Relaxed structures from a DFT study of these cases:
- isopropoxodimethylaluminium adsorbed on amorphous Si3N4 with 4.3 NH2 and 4.3 NH per nm²
- the reaction N-H* + AlMe2(OiPr) → N-AlMe2* + iPrOH (AlMe2(OiPr) = isopropoxodimethylaluminium) on amorphous Si3N4 with 4.3 NH2 and 4.3 NH per nm²
- the reaction N-H* + AlMe2(OiPr) → N-AlMe(OiPr)* + CH4 (AlMe2(OiPr) = isopropoxodimethylaluminium) on amorphous Si3N4 with 4.3 NH2 and 4.3 NH per nm²

They can include metastable forms and reference structures, such as a clean host or a free molecule. Learned potentials proposed many of the starting structures, and made any amorphous part.

A slab (AlC2H33N46Si31), relaxed in r2SCAN+rVV10 with the first 39 atoms held:
113
Lattice="10.7284 0 0 0.5929 10.8538 0 0 0 32.5" pbc="T T F"
H 2.188 4.547 6
H 5.754 2.33 6.18
H 10.494 4.26 6.169
H 3.997 7.335 6.398
H 6.981 8.052 6.418
H 3.483 2.948 6.589
H 6.258 10.457 6.727
H 5.228 4.858 6.786
Si 1.007 4.578 6.898
H 1.956 8.568 7.009
H 10.335 1.802 7.178
N 3.734 6.919 7.282
Si 5.192 1.868 7.478
N 3.711 2.662 7.536
N 8.811 6.255 7.483
H 2.967 10.382 7.474
N 5.474 0.144 7.553
H 8.732 0.884 7.606
H 11.187 8.916 7.608
N 0.959 6.191 7.706
Si 7.428 7.49 7.714
N 8.138 0.096 7.828
Si 4.791 5.75 7.882
Si 2.231 7.385 7.867
N 10.335 8.554 8.019
N 1.193 3.546 8.276
Si 10.277 6.88 8.401
N 3.258 10.443 8.433
Si 10.619 2.415 8.501
N 6.178 6.616 8.522
Si 6.696 0.455 8.708
N 6.376 2.136 8.84
Si 2.89 3.427 8.774
Si 9.291 9.658 8.783
Si 8.696 4.95 8.914
N 7.897 8.588 8.904
N 9.094 3.269 8.985
N 3.942 4.813 9.137
N 2.371 7.853 9.543
Si 2.266 0.795 9.614
N 0.542 1.138 9.563
Si 3.484 9.26 9.631
Si 7.498 3.028 9.836
N 9.796 5.969 9.782
N 7.275 4.74 9.894
N 3.091 2.255 9.987
N 4.98 8.629 9.999
Si 6.639 8.918 10.039
Si 6.423 6.198 10.215
N 7.104 10.531 10.346
N 9.646 10.516 10.315
Si 3.917 5.092 10.829
N 3.427 10.562 10.812
Si 10.526 0.26 10.891
Si 1.969 7.06 11.108
N 7.029 7.592 11.103
N 5.012 6.281 11.245
N 2.299 5.34 11.299
Si 10.042 5.74 11.437
N 7.801 2.454 11.453
Si 8.427 10.334 11.511
Si 3.669 2.443 11.61
N 4.642 3.789 11.594
Si 4.71 7.942 11.614
N 0.965 9.682 11.616
N 10.524 4.103 11.77
N 11.112 7.049 11.757
N 3.041 7.994 12.138
N 4.751 1.267 12.246
N 10.484 1.352 12.27
Si 9.444 2.781 12.255
Si 4.388 10.705 12.264
Si 1.442 4.249 12.417
Si 10.64 8.568 12.425
N 8.963 8.859 12.372
Si 6.465 1.778 12.545
N 2.226 2.679 12.547
H 5.083 4.008 12.483
N 8.738 6.027 12.509
Si 7.921 7.507 12.543
N 5.262 9.276 12.593
Si 2.147 9.353 12.837
N 7.396 0.389 12.899
Si 1.291 1.379 13.169
H 8.554 5.31 13.2
N 2.941 10.826 13.323
H 5.782 9.122 13.45
H 7.875 10.679 13.729
N 6.238 2.891 13.813
N 9.074 3.246 13.887
N 0.868 8.796 13.878
N 1.378 4.724 14.047
N 7.037 7.633 14.032
H 6.975 3.508 14.113
H 0.917 5.607 14.228
H 6.373 6.897 14.243
H 9.823 3.763 14.337
H 8.638 2.591 14.522
H 5.472 2.806 14.463
H 0.993 8.088 14.588
H 7.621 7.778 14.846
N 0.89 1.793 14.872
H 10.615 1.753 15.03
H 3.804 2.198 15.289
H 1.308 1.077 15.463
Al 1.651 3.598 15.489
H 4.21 3.869 15.722
C 3.503 3.053 15.908
H 10.15 4.231 16.713
H 3.643 2.75 16.951
C 0.477 4.115 16.99
H 0.783 5.077 17.417
H 0.504 3.398 17.818

A slab (AlC2H33N46Si31), relaxed in r2SCAN+rVV10 with the first 39 atoms held:
113
Lattice="10.7284 0 0 0.5929 10.8538 0 0 0 32.5" pbc="T T F"
H 2.188 4.547 6
H 5.754 2.33 6.18
H 10.494 4.26 6.169
H 3.997 7.335 6.398
H 6.981 8.052 6.418
H 3.483 2.948 6.589
H 6.258 10.457 6.727
H 5.228 4.858 6.786
Si 1.007 4.578 6.898
H 1.956 8.568 7.009
H 10.335 1.802 7.178
N 3.734 6.919 7.282
Si 5.192 1.868 7.478
N 3.711 2.662 7.536
N 8.811 6.255 7.483
H 2.967 10.382 7.474
N 5.474 0.144 7.553
H 8.732 0.884 7.606
H 11.187 8.916 7.608
N 0.959 6.191 7.706
Si 7.428 7.49 7.714
N 8.138 0.096 7.828
Si 4.791 5.75 7.882
Si 2.231 7.385 7.867
N 10.335 8.554 8.019
N 1.193 3.546 8.276
Si 10.277 6.88 8.401
N 3.258 10.443 8.433
Si 10.619 2.415 8.501
N 6.178 6.616 8.522
Si 6.696 0.455 8.708
N 6.376 2.136 8.84
Si 2.89 3.427 8.774
Si 9.291 9.658 8.783
Si 8.696 4.95 8.914
N 7.897 8.588 8.904
N 9.094 3.269 8.985
N 3.942 4.813 9.137
N 2.371 7.853 9.543
Si 2.266 0.795 9.614
N 0.542 1.137 9.563
Si 3.484 9.26 9.631
Si 7.499 3.029 9.836
N 9.797 5.969 9.782
N 7.275 4.74 9.894
N 3.09 2.255 9.988
N 4.98 8.63 10
Si 6.639 8.918 10.039
Si 6.423 6.198 10.215
N 7.104 10.53 10.346
N 9.646 10.517 10.315
Si 3.918 5.092 10.829
N 3.427 10.562 10.812
Si 10.526 0.261 10.891
Si 1.97 7.06 11.109
N 7.03 7.591 11.102
N 5.012 6.282 11.246
N 2.301 5.34 11.301
Si 10.042 5.74 11.437
N 7.802 2.454 11.453
Si 8.426 10.334 11.512
Si 3.671 2.444 11.609
N 4.647 3.788 11.59
Si 4.709 7.943 11.615
N 0.965 9.683 11.616
N 10.525 4.104 11.77
N 11.112 7.05 11.757
N 3.041 7.994 12.138
N 4.752 1.267 12.245
N 10.485 1.353 12.27
Si 9.445 2.782 12.255
Si 4.388 10.705 12.263
Si 1.443 4.25 12.42
Si 10.64 8.568 12.425
N 8.962 8.858 12.373
Si 6.465 1.778 12.545
N 2.229 2.681 12.548
H 5.098 4.005 12.474
N 8.738 6.026 12.508
Si 7.921 7.506 12.542
N 5.263 9.276 12.592
Si 2.147 9.354 12.837
N 7.396 0.388 12.9
Si 1.292 1.381 13.169
H 8.552 5.309 13.199
N 2.942 10.826 13.323
H 5.777 9.12 13.453
H 7.872 10.678 13.729
N 6.236 2.895 13.81
N 9.074 3.244 13.888
N 0.869 8.796 13.878
N 1.376 4.725 14.048
N 7.033 7.628 14.031
H 6.978 3.504 14.114
H 0.918 5.61 14.23
H 6.371 6.889 14.237
H 9.82 3.764 14.34
H 8.644 2.586 14.523
H 5.474 2.805 14.466
H 0.995 8.085 14.585
H 7.614 7.771 14.847
N 0.89 1.794 14.871
H 10.617 1.747 15.03
H 3.805 2.222 15.289
H 1.316 1.082 15.462
Al 1.643 3.601 15.493
H 4.198 3.873 15.8
C 3.487 3.05 15.934
H 10.128 4.221 16.703
H 3.597 2.704 16.966
C 0.454 4.116 16.985
H 0.748 5.081 17.413
H 0.485 3.399 17.814

A slab (H28N46Si31), relaxed in r2SCAN+rVV10 with the first 39 atoms held:
105
Lattice="10.7284 0 0 0.5929 10.8538 0 0 0 32.5" pbc="T T F"
H 2.188 4.547 6
H 5.754 2.33 6.18
H 10.494 4.261 6.169
H 3.997 7.335 6.398
H 6.981 8.052 6.418
H 3.483 2.948 6.589
H 6.258 10.457 6.727
H 5.228 4.859 6.786
Si 1.007 4.577 6.898
H 1.956 8.568 7.009
H 10.335 1.802 7.179
N 3.734 6.919 7.282
Si 5.192 1.868 7.478
N 3.711 2.662 7.536
N 8.811 6.255 7.483
H 2.967 10.382 7.474
N 5.474 0.144 7.553
H 8.732 0.884 7.606
H 11.187 8.916 7.608
N 0.959 6.191 7.706
Si 7.428 7.49 7.714
N 8.138 0.096 7.828
Si 4.791 5.75 7.882
Si 2.231 7.385 7.867
N 10.335 8.554 8.019
N 1.193 3.546 8.275
Si 10.277 6.88 8.401
N 3.258 10.443 8.433
Si 10.619 2.415 8.501
N 6.178 6.616 8.522
Si 6.697 0.455 8.707
N 6.376 2.136 8.839
Si 2.889 3.427 8.774
Si 9.291 9.658 8.783
Si 8.696 4.95 8.914
N 7.897 8.588 8.904
N 9.094 3.269 8.985
N 3.942 4.813 9.137
N 2.371 7.853 9.543
Si 2.26 0.794 9.616
N 0.538 1.137 9.561
Si 3.485 9.26 9.629
Si 7.496 3.029 9.838
N 9.804 5.959 9.787
N 7.274 4.74 9.892
N 3.077 2.26 9.996
N 4.979 8.625 10.001
Si 6.639 8.916 10.04
Si 6.424 6.199 10.216
N 7.101 10.53 10.344
N 9.643 10.519 10.316
Si 3.916 5.099 10.822
N 3.425 10.558 10.807
Si 10.523 0.268 10.898
Si 1.961 7.07 11.101
N 7.039 7.588 11.097
N 5.012 6.283 11.249
N 2.29 5.348 11.266
Si 10.042 5.742 11.45
N 7.786 2.461 11.458
Si 8.422 10.339 11.51
Si 3.651 2.447 11.62
N 4.629 3.793 11.597
Si 4.698 7.944 11.616
N 0.963 9.684 11.613
N 10.532 4.113 11.835
N 11.108 7.058 11.757
N 3.031 7.993 12.144
N 4.739 1.268 12.237
N 10.477 1.356 12.27
Si 9.432 2.775 12.275
Si 4.377 10.705 12.262
Si 1.471 4.262 12.397
Si 10.635 8.578 12.423
N 8.956 8.865 12.377
Si 6.446 1.776 12.542
H 5.076 4.03 12.475
N 8.73 6.023 12.513
Si 7.92 7.507 12.541
N 2.221 2.692 12.579
N 5.262 9.276 12.587
Si 2.143 9.367 12.839
N 7.383 0.392 12.898
Si 1.267 1.397 13.225
H 8.59 5.324 13.234
N 2.943 10.832 13.316
H 5.757 9.116 13.458
H 7.845 10.673 13.72
N 6.189 2.844 13.85
N 8.997 3.203 13.907
N 0.858 8.813 13.877
N 1.623 4.982 13.952
N 7.037 7.627 14.036
H 1.341 5.946 14.06
H 6.888 3.486 14.19
H 6.407 6.864 14.252
H 8.544 2.448 14.411
H 5.337 2.812 14.383
H 9.843 3.424 14.424
H 0.964 8.142 14.624
H 1.34 4.422 14.745
N 0.778 1.823 14.832
H 7.628 7.789 14.842
H 10.714 1.282 15.158
H 1.526 1.705 15.505

A slab (AlC4H37N46OSi31), relaxed in r2SCAN+rVV10 with the first 39 atoms held:
120
Lattice="10.7284 0 0 0.5929 10.8538 0 0 0 32.5" pbc="T T F"
H 2.188 4.547 6
H 5.754 2.33 6.18
H 10.494 4.261 6.169
H 3.997 7.335 6.398
H 6.981 8.052 6.418
H 3.483 2.948 6.589
H 6.258 10.457 6.727
H 5.228 4.859 6.786
Si 1.007 4.577 6.898
H 1.956 8.568 7.009
H 10.335 1.802 7.179
N 3.734 6.919 7.282
Si 5.192 1.868 7.478
N 3.711 2.662 7.536
N 8.811 6.255 7.483
H 2.967 10.382 7.474
N 5.474 0.144 7.553
H 8.732 0.884 7.606
H 11.187 8.916 7.608
N 0.959 6.191 7.706
Si 7.428 7.49 7.714
N 8.138 0.096 7.828
Si 4.791 5.75 7.882
Si 2.231 7.385 7.867
N 10.335 8.554 8.019
N 1.193 3.546 8.275
Si 10.277 6.88 8.401
N 3.258 10.443 8.433
Si 10.619 2.415 8.501
N 6.178 6.616 8.522
Si 6.697 0.455 8.707
N 6.376 2.136 8.839
Si 2.889 3.427 8.774
Si 9.291 9.658 8.783
Si 8.696 4.95 8.914
N 7.897 8.588 8.904
N 9.094 3.269 8.985
N 3.942 4.813 9.137
N 2.371 7.853 9.543
Si 2.262 0.796 9.622
N 0.539 1.132 9.555
Si 3.485 9.26 9.629
Si 7.497 3.028 9.844
N 9.79 5.968 9.782
N 7.274 4.74 9.889
N 3.064 2.266 10.014
N 4.98 8.629 9.996
Si 6.637 8.923 10.036
Si 6.425 6.197 10.218
N 7.101 10.536 10.342
N 9.649 10.522 10.316
Si 3.917 5.082 10.825
N 3.414 10.551 10.819
Si 10.522 0.287 10.898
Si 1.978 7.032 11.075
N 7.015 7.604 11.111
N 5.012 6.273 11.24
N 2.289 5.323 11.251
Si 10.023 5.74 11.436
N 7.79 2.459 11.466
Si 8.422 10.356 11.509
N 4.623 3.785 11.616
Si 4.723 7.934 11.609
N 0.95 9.699 11.646
Si 3.62 2.458 11.658
N 0.387 7.05 11.713
N 10.52 4.133 11.829
N 3.039 7.968 12.118
N 4.718 1.272 12.268
N 10.482 1.371 12.26
Si 9.446 2.788 12.284
Si 4.371 10.701 12.28
Si 10.621 8.551 12.353
N 8.966 8.875 12.361
H 5.093 4.014 12.488
Si 1.436 4.309 12.461
N 8.698 6.028 12.48
Si 6.443 1.782 12.554
N 2.198 2.719 12.635
Si 7.913 7.525 12.551
N 5.244 9.267 12.603
Si 2.171 9.326 12.799
N 7.368 0.387 12.902
Si 1.251 1.382 13.265
H 8.721 5.475 13.328
N 2.917 10.797 13.331
H 5.794 9.128 13.446
H 7.833 10.664 13.723
N 6.219 2.9 13.827
N 9.091 3.201 13.932
N 0.916 8.523 13.866
N 1.415 5.102 13.974
N 7.087 7.704 14.059
H 7.02 3.404 14.183
H 9.807 3.792 14.346
H 6.401 6.995 14.296
H 5.492 2.74 14.507
H 8.842 2.448 14.561
H 2.11 4.654 14.568
H 0.599 9.177 14.584
Al 1.09 6.756 14.802
H 7.765 7.733 14.816
N 0.773 1.473 14.909
H 0.25 2.261 15.252
H 8.041 5.221 15.494
O 10.179 6.781 15.465
H 3.524 7.205 15.471
H 1.499 1.218 15.564
C 2.595 7.067 16.039
H 10.375 4.935 16.377
C 8.343 5.589 16.477
C 9.834 5.894 16.508
H 2.778 6.239 16.732
H 7.769 6.491 16.706
H 2.471 7.965 16.654
H 8.084 4.832 17.221
C 10.229 6.472 17.862
H 0.572 6.67 17.902
H 9.701 7.416 18.021
H 9.971 5.79 18.675

A slab (AlC4H37N46OSi31), relaxed in r2SCAN+rVV10 with the first 39 atoms held:
120
Lattice="10.7284 0 0 0.5929 10.8538 0 0 0 32.5" pbc="T T F"
H 2.188 4.547 6
H 5.754 2.33 6.18
H 10.494 4.26 6.169
H 3.997 7.335 6.398
H 6.981 8.052 6.418
H 3.483 2.948 6.589
H 6.258 10.457 6.727
H 5.228 4.858 6.786
Si 1.007 4.578 6.898
H 1.956 8.568 7.009
H 10.335 1.802 7.178
N 3.734 6.919 7.282
Si 5.192 1.868 7.478
N 3.711 2.662 7.536
N 8.811 6.255 7.483
H 2.967 10.382 7.474
N 5.474 0.144 7.553
H 8.732 0.884 7.606
H 11.187 8.916 7.608
N 0.959 6.191 7.706
Si 7.428 7.49 7.714
N 8.138 0.096 7.828
Si 4.791 5.75 7.882
Si 2.231 7.385 7.867
N 10.335 8.554 8.019
N 1.193 3.546 8.275
Si 10.277 6.88 8.401
N 3.258 10.443 8.433
Si 10.619 2.415 8.501
N 6.178 6.616 8.522
Si 6.696 0.455 8.708
N 6.376 2.136 8.839
Si 2.89 3.427 8.774
Si 9.291 9.658 8.783
Si 8.696 4.95 8.914
N 7.897 8.588 8.904
N 9.094 3.269 8.985
N 3.942 4.813 9.137
N 2.371 7.853 9.543
Si 2.262 0.796 9.621
N 0.539 1.132 9.555
Si 3.486 9.26 9.628
Si 7.497 3.028 9.844
N 9.791 5.967 9.781
N 7.273 4.74 9.888
N 3.064 2.266 10.015
N 4.98 8.629 9.996
Si 6.638 8.923 10.036
Si 6.425 6.197 10.217
N 7.101 10.535 10.343
N 9.649 10.52 10.317
Si 3.917 5.082 10.825
N 3.414 10.551 10.818
Si 10.522 0.287 10.898
Si 1.978 7.032 11.074
N 7.017 7.603 11.11
N 2.288 5.323 11.249
N 5.012 6.274 11.24
Si 10.023 5.741 11.436
N 7.79 2.46 11.466
Si 8.422 10.355 11.509
N 4.622 3.786 11.617
Si 4.721 7.934 11.609
N 0.95 9.699 11.647
Si 3.62 2.458 11.658
N 0.386 7.051 11.712
N 10.521 4.133 11.83
N 3.038 7.968 12.118
N 4.719 1.272 12.268
N 10.481 1.371 12.26
Si 9.446 2.789 12.285
Si 4.371 10.701 12.279
Si 10.621 8.551 12.353
N 8.965 8.874 12.363
H 5.094 4.014 12.488
Si 1.437 4.309 12.461
N 8.698 6.028 12.48
Si 6.443 1.782 12.554
N 2.198 2.718 12.635
Si 7.912 7.524 12.551
N 5.243 9.267 12.603
Si 2.171 9.327 12.8
N 7.369 0.387 12.902
Si 1.252 1.381 13.265
H 8.71 5.464 13.321
N 2.918 10.797 13.33
H 5.791 9.126 13.447
H 7.839 10.667 13.725
N 6.219 2.899 13.828
N 9.091 3.204 13.933
N 0.917 8.522 13.865
N 1.422 5.103 13.973
N 7.083 7.7 14.058
H 7.02 3.402 14.185
H 9.808 3.795 14.345
H 6.401 6.989 14.294
H 5.49 2.742 14.505
H 8.844 2.452 14.563
H 2.132 4.664 14.557
H 0.599 9.176 14.584
Al 1.098 6.756 14.801
H 7.759 7.733 14.817
N 0.77 1.467 14.907
H 0.24 2.251 15.251
H 8.036 5.237 15.527
O 10.191 6.782 15.472
H 3.532 7.238 15.452
H 1.494 1.214 15.565
C 2.612 7.071 16.027
H 10.372 4.933 16.382
C 8.35 5.617 16.502
C 9.846 5.9 16.519
H 2.818 6.23 16.699
H 7.793 6.533 16.718
H 2.479 7.953 16.664
H 8.083 4.878 17.261
C 10.263 6.474 17.869
H 0.611 6.645 17.901
H 9.761 7.431 18.026
H 9.992 5.802 18.687
